Relaxed structures: GaSb/In0.3125Al0.125Ga0.5625As0.25Sb0.75 on AlAs0.25Sb0.75(001)

Each layer is strained to the substrate's lattice, and an alloy is one quasirandom cell.

Bulk In0.3125Al0.125Ga0.5625As0.25Sb0.75, strained in its (001) plane (2 Al, 4 As, 9 Ga, 5 In and 12 Sb atoms), relaxed in r2SCAN+rVV10:
32
Lattice="8.5419 0 0 0 8.5419 0 0 0 12.4339" pbc="T T T"
Ga 0.004 4.334 0.645
In 4.264 4.228 0.725
Ga 8.476 8.495 0.718
Al 4.389 0.045 0.806
Sb 2.117 0.073 2.232
As 6.458 0.071 2.183
Sb 2.024 4.195 2.338
Sb 6.52 4.207 2.296
Al 6.453 1.994 3.753
In 6.447 6.533 3.798
Ga 2.071 2.092 3.911
In 2.094 6.442 3.961
Sb 4.296 2.034 5.346
Sb 8.492 2.097 5.466
Sb 4.331 6.512 5.564
Sb 8.474 6.414 5.675
Ga 8.45 0.049 7.103
Ga 4.348 0.056 7.117
In 4.358 4.22 7.098
Ga 8.452 4.199 7.093
As 6.426 0.098 8.503
Sb 2.098 0.006 8.576
As 6.515 4.172 8.596
Sb 2.033 4.281 8.681
Ga 6.462 2.109 9.945
In 6.511 6.432 10.022
Ga 2.111 2.097 10.13
Ga 1.996 6.463 10.211
Sb 4.337 2.033 11.498
Sb 8.505 2.114 11.612
Sb 4.216 6.511 11.623
As 0.025 6.439 11.723

A superlattice of the two layers (4 Al, 5 As, 36 Ga, 8 In and 43 Sb atoms), relaxed in r2SCAN:
96
Lattice="8.5418 0 0 0 8.5418 0 0 0 37.1603" pbc="T T T"
Ga 4.271 0.056 0.823
Ga 4.302 4.205 0.78
Ga 8.52 4.216 0.807
Ga 0.004 0.04 0.896
Sb 2.147 4.233 2.314
Sb 2.155 0.026 2.384
Sb 6.391 0.029 2.387
Sb 6.403 4.232 2.365
Ga 2.145 2.149 3.919
Ga 6.402 2.136 3.944
Ga 2.148 6.383 3.857
Ga 6.397 6.397 3.875
Sb 0.008 2.139 5.45
Sb 0.006 6.399 5.403
Sb 4.268 6.395 5.423
Sb 4.267 2.139 5.464
Ga 0.003 4.28 6.969
Ga 4.271 4.277 6.98
Ga 0.004 8.529 6.961
Ga 4.269 8.53 6.971
Sb 2.136 4.275 8.507
Sb 6.408 4.275 8.504
Sb 2.135 8.536 8.508
Sb 6.409 8.536 8.506
Ga 2.139 2.138 10.039
Ga 6.406 2.14 10.041
Ga 2.14 6.403 10.043
Ga 6.405 6.401 10.043
Sb 4.27 2.141 11.587
Sb 0.004 2.15 11.575
Sb 0.003 6.392 11.566
Sb 4.27 6.403 11.583
Ga 0.012 4.278 13.134
Ga 4.262 4.277 13.135
Ga 4.274 8.538 13.117
Ga 8.54 8.535 13.071
Sb 2.112 8.531 14.618
Sb 6.432 8.534 14.625
Sb 2.135 4.287 14.7
Sb 6.41 4.285 14.657
Ga 6.427 2.127 16.149
Ga 2.112 2.1 16.171
Ga 6.425 6.421 16.196
Ga 2.116 6.45 16.227
Sb 4.281 2.035 17.64
Sb 8.53 2.133 17.722
Sb 4.285 6.518 17.717
Sb 8.527 6.426 17.796
Ga 8.465 0.045 19.324
Ga 0.009 4.246 19.282
In 4.249 4.244 19.274
Al 4.374 0.044 19.362
Sb 2.117 0.078 20.808
As 6.432 0.105 20.757
Sb 2.042 4.191 20.932
Sb 6.488 4.182 20.873
In 6.445 6.537 22.337
Al 6.426 1.997 22.351
Ga 2.093 2.087 22.491
In 2.085 6.448 22.534
Sb 4.291 2.032 23.945
Sb 8.496 2.098 24.021
Sb 4.334 6.515 24.113
Sb 8.46 6.416 24.227
Ga 8.45 4.202 25.643
Ga 4.347 0.044 25.682
Ga 8.447 0.049 25.655
In 4.356 4.233 25.661
Sb 2.094 0 27.127
As 6.427 0.092 27.053
As 6.517 4.175 27.145
Sb 2.027 4.287 27.235
Ga 6.463 2.106 28.481
In 6.51 6.431 28.57
Ga 2.106 2.097 28.673
Ga 1.992 6.466 28.764
Sb 4.341 2.032 30.024
Sb 8.497 2.107 30.151
Sb 4.218 6.509 30.164
As 0.021 6.446 30.269
Ga 8.539 4.333 31.6
In 4.281 4.221 31.687
Ga 8.472 8.497 31.705
Al 4.4 0.05 31.762
Sb 2.138 0.085 33.183
As 6.443 0.067 33.168
Sb 2.023 4.183 33.261
Sb 6.53 4.211 33.266
Al 6.452 2.002 34.72
In 6.425 6.527 34.785
Ga 2.085 2.104 34.852
In 2.12 6.428 34.861
Sb 4.292 2.109 36.309
Sb 8.512 2.08 36.403
Sb 4.295 6.42 36.54
Sb 8.52 6.439 36.582
